Relaxed surfaces of Ta2CoB2 (P4/mbm)

Miller indices refer to the conventional cell with roughly a = 5.8 Å, c = 3.3 Å. A slab's termination, or an adsorbate's site, needn't be the most stable one. Unless it was free, the lattice is the bulk crystal's, which may come from another functional.

A (201) slab (24 B, 12 Co and 24 Ta atoms), relaxed in r2SCAN:
60
Lattice="5.8153 0 0 0 8.7997 0 0 0 26.7642" pbc="T T F"
B 0.708 3.588 7.503
B 2.201 7.988 7.502
Ta 1.08 1.236 7.733
Ta 1.829 5.636 7.733
B 5.104 2.746 8.074
Co 2.859 3.186 8.078
B 3.621 7.146 8.073
Co 0.05 7.586 8.078
Ta 3.916 0.692 8.228
Ta 4.808 5.092 8.228
B 2.251 1.563 9.664
B 0.658 5.963 9.664
Ta 1.027 3.594 9.833
Ta 1.882 7.993 9.833
Co 0.01 1.099 10.114
Co 2.899 5.499 10.114
Ta 3.972 3.057 10.37
Ta 4.752 7.457 10.37
B 3.564 0.722 10.555
B 5.16 5.122 10.555
B 2.273 4.008 11.816
B 0.636 8.408 11.816
Ta 1.868 1.651 11.995
Ta 1.041 6.05 11.995
Co 5.812 3.582 12.295
Co 2.913 7.982 12.295
Ta 4.761 1.128 12.591
Ta 3.964 5.528 12.591
B 3.544 3.174 12.761
B 5.181 7.574 12.761
B 0.636 2.088 14.003
B 2.273 6.488 14.003
Ta 1.853 4.134 14.173
Ta 1.056 8.534 14.173
Co 2.904 1.68 14.469
Co 0.005 6.08 14.469
Ta 4.775 3.612 14.769
Ta 3.949 8.011 14.769
B 5.18 1.254 14.948
B 3.544 5.654 14.948
B 2.252 0.14 16.209
B 0.657 4.54 16.209
Ta 1.064 2.205 16.394
Ta 1.844 6.605 16.394
Co 2.918 4.163 16.651
Co 5.807 8.563 16.65
Ta 3.935 1.668 16.931
Ta 4.789 6.068 16.932
B 5.159 3.699 17.1
B 3.565 8.098 17.1
Ta 1.901 0.17 18.537
Ta 1.008 4.57 18.537
Co 5.767 2.076 18.686
B 2.196 2.516 18.69
Co 2.957 6.476 18.686
B 0.713 6.916 18.691
Ta 3.988 4.026 19.031
Ta 4.737 8.426 19.031
B 3.616 1.674 19.261
B 5.108 6.074 19.262

A (110) slab (24 B, 12 Co and 24 Ta atoms), relaxed in r2SCAN with the first 20 atoms held:
60
Lattice="6.6043 0 0 0 8.2241 0 0 0 26.6429" pbc="T T F"
Ta 1.651 6.168 11.562
Ta 4.953 6.168 11.562
Co 0 0 12.127
Co 3.302 0 12.127
Co 0 4.112 12.127
Co 3.302 4.112 12.127
Ta 1.651 2.056 12.692
Ta 4.953 2.056 12.692
B 0 6.168 13.285
B 3.302 6.168 13.285
B 0 1.158 14.183
B 3.302 1.158 14.183
B 0 2.954 14.183
B 3.302 2.954 14.183
Ta 1.651 4.677 14.183
Ta 4.953 4.677 14.183
Ta 1.651 7.659 14.183
Ta 4.953 7.659 14.183
B 0 6.168 15.081
B 3.302 6.168 15.081
Ta 1.651 2.056 7.529
Ta 4.953 2.056 7.529
Co 0 0.086 8.109
Co 3.302 0.086 8.109
Co 0 4.026 8.109
Co 3.302 4.026 8.109
Ta 1.651 6.168 8.583
Ta 4.953 6.168 8.583
B 0 2.056 9.172
B 3.302 2.056 9.172
B 0 5.286 10.042
B 3.302 5.286 10.042
B 0 7.05 10.042
B 3.302 7.05 10.042
Ta 1.651 0.565 10.068
Ta 4.953 0.565 10.068
Ta 1.651 3.547 10.068
Ta 4.953 3.547 10.068
B 0 2.056 10.979
B 3.302 2.056 10.979
Ta 1.651 2.056 15.672
Ta 4.953 2.056 15.672
Co 0 0.009 16.183
Co 3.302 0.009 16.183
Co 0 4.103 16.183
Co 3.302 4.103 16.183
Ta 1.651 6.168 16.876
Ta 4.953 6.168 16.876
B 0 2.056 17.338
B 3.302 2.056 17.338
B 0 5.202 18.108
B 3.302 5.202 18.108
B 0 7.135 18.108
B 3.302 7.135 18.108
Ta 1.651 0.577 18.358
Ta 4.953 0.577 18.358
Ta 1.651 3.535 18.358
Ta 4.953 3.535 18.358
B 0 2.056 19.048
B 3.302 2.056 19.048

A (100) slab (32 B, 16 Co and 32 Ta atoms), relaxed in r2SCAN:
80
Lattice="6.6043 0 0 0 11.6307 0 0 0 26.5307" pbc="T T F"
Co 3.302 0.078 7.607
Co 3.302 5.893 7.607
B 3.302 2.326 8.257
B 3.302 8.141 8.257
B 0 2.459 8.42
B 0 8.274 8.42
Ta 1.702 3.927 8.502
Ta 4.902 3.927 8.502
Ta 1.702 9.742 8.502
Ta 4.902 9.742 8.502
Ta 1.619 1.057 9.235
Ta 4.985 1.057 9.235
Ta 1.619 6.872 9.235
Ta 4.985 6.872 9.235
B 0 5.123 9.734
B 3.302 5.124 9.748
B 0 10.938 9.734
B 3.302 10.939 9.748
Co 3.302 2.908 10.404
Co 3.302 8.723 10.404
Co 0 2.95 10.47
Co 0 8.765 10.47
B 0 0.636 10.975
B 3.302 0.654 10.955
B 0 6.452 10.975
B 3.302 6.469 10.955
Ta 1.649 4.78 11.409
Ta 4.955 4.78 11.409
Ta 1.649 10.595 11.409
Ta 4.955 10.595 11.409
Ta 1.649 1.854 12.204
Ta 4.956 1.854 12.204
Ta 1.649 7.67 12.204
Ta 4.956 7.67 12.204
B 0 3.54 12.623
B 3.302 3.538 12.618
B 0 9.355 12.623
B 3.302 9.353 12.618
Co 3.302 0.002 13.251
Co 0 5.813 13.28
Co 3.302 5.818 13.251
Co 0 11.628 13.28
B 0 2.277 13.913
B 3.302 2.275 13.908
B 0 8.092 13.913
B 3.302 8.091 13.908
Ta 1.653 3.961 14.327
Ta 4.951 3.961 14.327
Ta 1.653 9.776 14.327
Ta 4.951 9.776 14.327
Ta 1.653 1.035 15.122
Ta 4.951 1.035 15.122
Ta 1.653 6.851 15.122
Ta 4.951 6.851 15.122
B 0 5.161 15.576
B 3.302 5.179 15.556
B 0 10.976 15.576
B 3.302 10.994 15.556
Co 0 2.907 16.126
Co 3.302 2.865 16.061
Co 0 8.723 16.126
Co 3.302 8.681 16.061
B 0 0.691 16.783
B 3.302 0.692 16.797
B 0 6.507 16.783
B 3.302 6.507 16.797
Ta 1.683 4.758 17.296
Ta 4.921 4.758 17.296
Ta 1.683 10.574 17.296
Ta 4.921 10.574 17.296
Ta 1.6 1.888 18.028
Ta 5.005 1.888 18.028
Ta 1.6 7.704 18.028
Ta 5.005 7.704 18.028
B 3.302 3.356 18.111
B 3.302 9.172 18.111
B 0 3.489 18.274
B 0 9.304 18.274
Co 0 5.737 18.924
Co 0 11.552 18.924

A (211) slab (48 B, 24 Co and 48 Ta atoms), relaxed in r2SCAN:
120
Lattice="8.7997 0 0 -3.8431 12.4226 0 0 0 27.1588" pbc="T T F"
Co 3.087 10.519 7.751
Ta 6.97 3.428 8.226
B 4.688 3.696 8.153
Ta 0.625 9.614 8.22
B -1.657 9.928 8.152
B 1.05 0.792 8.338
B 3.528 6.97 8.323
Ta 2.609 2.601 8.484
B 2.672 8.445 8.47
Ta 5.082 8.791 8.458
Ta 7.489 0.476 8.63
Co 5.024 1.562 8.628
B 0.171 2.241 8.622
Ta 1.19 6.67 8.636
Co -1.298 7.766 8.633
B 1.524 11.72 8.744
B -0.964 5.524 8.801
Ta 5.504 5.883 8.839
Ta -0.828 12.104 8.838
Co -3.274 11.23 9.315
Co 3.089 5.034 9.41
Ta 0.591 4.147 9.997
Ta 3.065 10.339 10.129
B 7.044 4.611 10.174
B 0.716 10.819 10.177
B 3.466 1.526 10.33
B 5.932 7.735 10.33
Ta 5.004 3.386 10.446
Ta -1.337 9.61 10.446
Co 1.117 8.516 10.542
Ta 1.117 1.211 10.634
Co 7.478 2.316 10.55
Ta 3.578 7.441 10.626
B 2.626 3.058 10.742
B 5.103 9.267 10.73
B 7.863 0.017 10.862
Ta 5.519 0.457 10.884
B 1.543 6.236 10.854
Ta -0.812 6.665 10.884
Co 5.501 5.788 11.522
Co -0.796 12.002 11.524
Ta -3.26 11.131 12.145
Ta 3.06 4.911 12.161
B 0.706 5.35 12.175
B 3.184 11.58 12.2
B 5.938 2.301 12.349
B -0.386 8.516 12.338
Co 1.107 3.075 12.539
Ta 7.464 4.166 12.467
Ta 1.136 10.375 12.481
Co 3.61 9.286 12.584
Ta 3.579 1.98 12.658
Ta 6.054 8.184 12.651
B 5.099 3.829 12.786
B -1.225 10.043 12.782
B 1.536 0.774 12.92
Ta 7.977 1.221 12.936
B 4.006 6.989 12.92
Ta 1.656 7.431 12.936
Co 5.512 0.343 13.582
Co -0.806 6.557 13.577
Ta 5.528 5.68 14.223
B 3.17 6.127 14.239
Ta -0.793 11.892 14.223
B -3.143 12.334 14.239
B -0.394 3.071 14.373
B 2.088 9.281 14.377
Ta 1.127 4.92 14.501
Ta 3.608 11.139 14.508
Co 3.599 3.826 14.619
Co -2.747 10.037 14.575
Ta 6.042 2.734 14.692
Ta -0.274 8.948 14.677
B -1.232 4.6 14.81
B 1.249 10.807 14.821
B 4 1.55 14.984
Ta 1.646 1.99 14.998
B -2.321 7.744 14.959
Ta 4.123 8.192 15.014
Co 8.005 1.113 15.637
Co 1.659 7.321 15.635
Ta 5.518 0.236 16.275
B 3.163 0.665 16.305
Ta -0.813 6.444 16.275
B 5.643 6.883 16.297
B 2.08 3.843 16.417
B 4.559 10.056 16.429
Ta 3.589 5.69 16.525
Ta -2.716 11.882 16.533
Co 6.028 4.584 16.609
Co -0.254 10.808 16.617
Ta -0.299 3.515 16.713
Ta 2.2 9.713 16.712
B 1.24 5.375 16.828
B 3.73 11.588 16.829
B 6.462 2.29 16.985
B 0.147 8.504 16.982
Ta -2.202 8.984 17.03
Ta 4.115 2.754 17.162
Co 1.617 1.867 17.749
Co 4.137 8.093 17.843
Ta 8.001 1.018 18.32
Ta 1.691 7.22 18.32
B 5.67 1.377 18.358
B -0.661 7.603 18.415
Ta 3.517 0.231 18.523
B 4.535 4.659 18.537
Co -0.318 5.338 18.531
Ta 6.017 6.425 18.529
Co 2.161 11.557 18.526
Ta 2.097 4.3 18.674
Ta 4.581 10.532 18.701
B -1.809 10.878 18.688
B 3.656 6.108 18.821
B -2.665 12.353 18.835
Ta 6.536 3.473 18.933
Ta 0.238 9.709 18.939
B 0.018 3.205 19.006
B 2.52 9.395 19.007
Co -2.224 8.804 19.408

A (210) slab (40 B, 20 Co and 40 Ta atoms), relaxed in r2SCAN:
100
Lattice="6.6043 0 0 0 13.0035 0 0 0 27.9035" pbc="T T F"
Co 3.302 12.943 7.64
B 0 10.603 8.039
B 3.302 10.707 7.984
B 0 7.403 8.069
B 3.302 7.41 8.088
Ta 1.65 9.005 8.228
Ta 4.954 9.005 8.228
Ta 1.685 1.786 8.674
Ta 4.919 1.786 8.674
Ta 1.653 6.038 8.821
Ta 4.951 6.038 8.821
Co 0 3.863 8.855
Co 3.302 3.863 8.882
Ta 1.595 11.799 9.143
Ta 5.009 11.799 9.143
B 3.302 10.109 9.631
B 0 0.479 9.741
B 0 10.031 9.662
B 3.302 0.444 9.771
Co 0 7.809 10.146
Co 3.302 7.827 10.143
B 0 2.144 10.316
B 3.302 2.139 10.327
B 0 5.532 10.47
B 3.302 5.528 10.474
Ta 1.643 3.797 10.874
Ta 4.961 3.797 10.874
Ta 1.653 9.582 11.245
Ta 4.951 9.582 11.245
Co 3.302 11.709 11.338
Co 0 11.709 11.363
Ta 1.642 0.824 11.452
Ta 4.962 0.824 11.452
Ta 1.652 6.619 11.817
Ta 4.953 6.619 11.817
B 0 4.936 12.2
B 3.302 4.93 12.199
B 0 8.255 12.363
B 3.302 8.254 12.363
Co 3.302 2.592 12.639
Co 0 2.603 12.653
B 0 9.957 12.958
B 3.302 9.954 12.962
B 0 0.288 13.105
B 3.302 0.285 13.099
Ta 1.655 11.596 13.484
Ta 4.95 11.596 13.484
Ta 1.652 4.374 13.837
Ta 4.952 4.374 13.837
Co 0 6.503 13.951
Co 3.302 6.5 13.953
Ta 1.65 8.63 14.067
Ta 4.954 8.63 14.067
Ta 1.648 1.407 14.42
Ta 4.957 1.407 14.42
B 0 12.719 14.805
B 3.302 12.716 14.799
B 0 3.049 14.942
B 3.302 3.046 14.945
Co 0 10.411 15.265
Co 3.302 10.4 15.251
B 0 4.75 15.541
B 3.302 4.748 15.541
B 0 8.074 15.704
B 3.302 8.067 15.704
Ta 1.65 6.385 16.087
Ta 4.954 6.385 16.087
Co 3.302 1.295 16.541
Ta 1.66 12.18 16.452
Ta 4.944 12.18 16.452
Co 0 1.294 16.566
Ta 1.649 3.422 16.659
Ta 4.955 3.422 16.659
Ta 1.659 9.206 17.03
Ta 4.946 9.206 17.03
B 0 7.476 17.43
B 3.302 7.472 17.433
B 0 10.865 17.577
B 3.302 10.859 17.588
Co 0 5.177 17.761
Co 3.302 5.194 17.758
B 0 12.56 18.133
B 3.302 2.972 18.241
B 3.302 12.524 18.164
B 0 2.895 18.273
Ta 1.707 1.205 18.761
Ta 4.897 1.205 18.761
Co 0 9.141 19.022
Co 3.302 9.14 19.049
Ta 1.649 6.965 19.083
Ta 4.956 6.965 19.083
Ta 1.617 11.217 19.23
Ta 4.987 11.217 19.23
Ta 1.652 3.999 19.676
Ta 4.952 3.999 19.676
B 0 5.593 19.816
B 3.302 5.6 19.835
B 0 2.296 19.919
B 3.302 2.401 19.864
Co 0 0.061 20.263

A (310) slab (48 B, 24 Co and 48 Ta atoms), relaxed in r2SCAN:
120
Lattice="6.6043 0 0 0 18.3897 0 0 0 25.1308" pbc="T T F"
Ta 1.651 8.899 7.631
Ta 4.953 8.899 7.631
Ta 1.651 5.885 7.748
Ta 4.953 5.885 7.748
B 0 14.594 7.803
B 3.302 14.594 7.803
B 0 4.355 7.982
B 3.302 4.355 7.982
Co 0 1.846 8.089
Co 3.302 1.846 8.089
Co 0 10.934 8.068
Co 3.302 10.934 8.068
Ta 1.651 16.16 8.166
Ta 4.953 16.16 8.166
B 0 17.862 8.155
B 3.302 17.862 8.155
Ta 1.651 13.125 8.33
Ta 4.953 13.125 8.33
B 0 7.423 8.521
B 3.302 7.423 8.521
Ta 1.651 3.442 9.315
Ta 4.953 3.442 9.315
B 0 9.04 9.279
B 3.302 9.04 9.279
Ta 1.651 0.4 9.475
Ta 4.953 0.4 9.475
B 0 17.038 9.708
B 3.302 17.038 9.708
Co 0 5.564 9.854
Co 3.302 5.564 9.854
B 0 12.393 9.899
B 3.302 12.393 9.899
Co 0 14.718 9.894
Co 3.302 14.718 9.894
Ta 1.651 10.614 10.044
Ta 4.953 10.614 10.044
Ta 1.651 7.607 10.24
Ta 4.953 7.607 10.24
B 0 1.951 10.357
B 3.302 1.951 10.357
B 0 3.568 11.118
B 3.302 3.568 11.118
Ta 1.651 16.304 11.237
Ta 4.953 16.304 11.237
Ta 1.651 13.278 11.385
Ta 4.953 13.278 11.385
B 0 11.558 11.526
B 3.302 11.558 11.526
Co 0 0.005 11.645
Co 3.302 0.005 11.645
Co 0 9.21 11.645
Co 3.302 9.21 11.645
B 0 6.831 11.766
B 3.302 6.831 11.766
Ta 1.651 5.1 11.899
Ta 4.953 5.1 11.899
Ta 1.651 2.095 12.043
Ta 4.953 2.095 12.043
B 0 14.833 12.139
B 3.302 14.833 12.139
B 0 16.43 12.992
B 3.302 16.43 12.992
Ta 1.651 10.778 13.088
Ta 4.953 10.778 13.088
Ta 1.651 7.773 13.232
Ta 4.953 7.773 13.232
B 0 6.042 13.365
B 3.302 6.042 13.365
Co 0 3.663 13.486
Co 3.302 3.663 13.486
Co 0 12.868 13.486
Co 3.302 12.868 13.486
B 0 1.315 13.605
B 3.302 1.315 13.605
Ta 1.651 17.985 13.746
Ta 4.953 17.985 13.746
Ta 1.651 14.959 13.893
Ta 4.953 14.959 13.893
B 0 9.305 14.012
B 3.302 9.305 14.012
B 0 10.922 14.774
B 3.302 10.922 14.774
Ta 1.651 5.266 14.891
Ta 4.953 5.266 14.891
Ta 1.651 2.259 15.087
Ta 4.953 2.259 15.087
B 0 0.48 15.232
B 3.302 0.48 15.232
Co 0 16.545 15.236
Co 3.302 16.545 15.236
Co 0 7.309 15.277
Co 3.302 7.309 15.277
B 0 14.225 15.423
B 3.302 14.225 15.423
Ta 1.651 12.472 15.656
Ta 4.953 12.472 15.656
Ta 1.651 9.431 15.816
Ta 4.953 9.431 15.816
B 0 3.833 15.851
B 3.302 3.833 15.851
B 0 5.449 16.61
B 3.302 5.449 16.61
Ta 1.651 18.138 16.801
Ta 4.953 18.138 16.801
Co 0 11.027 17.042
Co 3.302 11.027 17.042
B 0 13.4 16.975
B 3.302 13.4 16.975
Ta 1.651 15.103 16.965
Ta 4.953 15.103 16.965
Co 0 1.939 17.062
Co 3.302 1.939 17.062
B 0 8.518 17.149
B 3.302 8.518 17.149
B 0 16.668 17.327
B 3.302 16.668 17.327
Ta 1.651 6.988 17.382
Ta 4.953 6.988 17.382
Ta 1.651 3.974 17.499
Ta 4.953 3.974 17.499

A (301) slab (56 B, 28 Co and 56 Ta atoms, net moment 5.2 μB), relaxed in r2SCAN:
140
Lattice="5.8153 0 0 0 22.9744 0 0 0 27.2909" pbc="T T F"
Ta 1.843 21.058 7.605
B 0.721 19.07 7.742
B 3.403 22.544 8.082
Ta 4.806 20.742 8.178
Co 2.946 7.156 8.334
Co 2.843 18.8 8.349
Ta 1.091 5.303 8.418
Ta 1.068 16.822 8.375
B 2.195 14.776 8.541
B 5.104 18.391 8.502
B 2.178 3.269 8.588
B 5.237 6.754 8.853
Ta 3.923 4.877 9.013
Ta 3.908 16.385 8.969
Ta 1.905 0.967 9.085
Co 0.071 2.956 9.2
Ta 1.829 12.506 9.202
Co 0.047 14.491 9.183
B 3.606 14.06 9.294
B 3.577 2.578 9.432
B 0.696 10.461 9.359
B 0.673 21.852 9.372
Ta 4.775 0.523 9.713
Ta 4.807 12.068 9.797
Ta 1.02 8.124 9.894
Co 2.861 10.098 9.94
Ta 1.025 19.551 10.023
Co 2.89 21.464 9.953
B 2.237 6.04 10.234
B 5.129 9.76 10.167
B 2.253 17.53 10.202
B 5.179 21.219 10.417
Ta 3.971 7.696 10.587
Ta 3.975 19.141 10.618
Co 0 17.149 10.723
Co 0.013 5.677 10.777
Ta 1.879 15.232 10.826
Ta 1.878 3.75 10.865
B 0.67 1.702 11.008
B 0.657 13.204 11.037
B 3.559 16.871 11.243
B 3.552 5.405 11.275
Co 2.92 1.359 11.524
Ta 4.76 3.339 11.459
Ta 4.754 14.808 11.456
Ta 1.042 10.914 11.635
Co 2.899 12.857 11.567
Ta 1.048 22.409 11.623
B 2.244 8.864 11.831
B 2.28 20.354 11.857
B 5.173 1.063 12.059
B 5.167 12.545 12.079
Ta 3.959 10.49 12.249
Ta 3.971 22.001 12.313
Co 0.004 8.547 12.373
Co 5.813 20.031 12.416
Ta 1.857 6.611 12.474
Ta 1.867 18.065 12.47
B 0.631 4.557 12.708
B 0.635 16.021 12.691
B 3.549 8.231 12.906
B 3.548 19.71 12.944
Ta 4.768 17.663 13.15
Ta 4.771 6.2 13.169
Co 2.913 15.699 13.239
Ta 1.049 2.271 13.296
Co 2.906 4.259 13.259
Ta 1.038 13.74 13.319
B 2.273 0.231 13.51
B 2.274 11.702 13.502
B 5.182 3.912 13.789
B 5.181 15.384 13.781
Ta 3.946 1.874 13.972
Co 5.814 11.355 14.032
Ta 3.957 13.344 13.995
Ta 1.863 9.415 14.122
Ta 1.86 20.925 14.141
Co 0.005 22.89 14.052
B 0.641 18.879 14.347
B 0.641 7.383 14.385
B 3.539 11.057 14.583
B 3.543 22.567 14.6
Ta 4.765 9.004 14.817
Ta 4.775 20.524 14.821
Co 2.912 7.068 14.918
Co 2.905 18.558 14.875
Ta 1.051 5.124 15.042
Ta 1.063 16.588 14.978
B 2.259 3.069 15.212
B 2.265 14.552 15.232
B 5.188 18.234 15.434
B 5.151 6.751 15.46
Co 5.806 2.757 15.723
Ta 3.95 4.701 15.656
Ta 3.956 16.18 15.668
Ta 1.846 0.806 15.835
Ta 1.852 12.275 15.831
Co 0.012 14.255 15.766
B 0.645 10.209 16.016
B 0.652 21.718 16.048
B 3.565 2.41 16.254
B 3.578 13.912 16.283
Ta 4.785 11.865 16.426
Ta 4.787 0.383 16.465
Co 2.921 9.937 16.514
Co 2.907 21.44 16.568
Ta 1.064 7.918 16.704
Ta 1.068 19.447 16.673
B 2.271 17.37 16.874
B 2.222 5.854 17.124
B 5.145 9.574 17.057
B 5.161 21.059 17.089
Co 5.798 17.125 17.338
Ta 3.933 19.038 17.268
Co 5.769 5.517 17.351
Ta 3.927 7.49 17.397
Ta 1.899 3.546 17.494
Ta 1.867 15.091 17.578
B 3.604 5.153 17.932
B 0.669 13.037 17.859
B 3.581 16.737 17.919
B 0.699 1.555 17.997
Co 2.955 1.124 18.108
Ta 4.736 3.108 18.089
Co 2.979 12.659 18.091
Ta 4.813 14.647 18.206
Ta 1.015 10.737 18.278
Ta 1 22.204 18.322
B 2.329 8.861 18.437
B 5.103 0.839 18.75
B 5.086 12.346 18.703
B 2.197 20.197 18.789
Ta 3.998 10.312 18.873
Co 5.751 19.789 18.941
Ta 3.975 21.767 18.916
Co 0.038 8.458 18.957
Ta 1.899 17.847 19.113
B 0.495 16.045 19.208
B 3.629 19.519 19.549
Ta 4.751 17.531 19.686
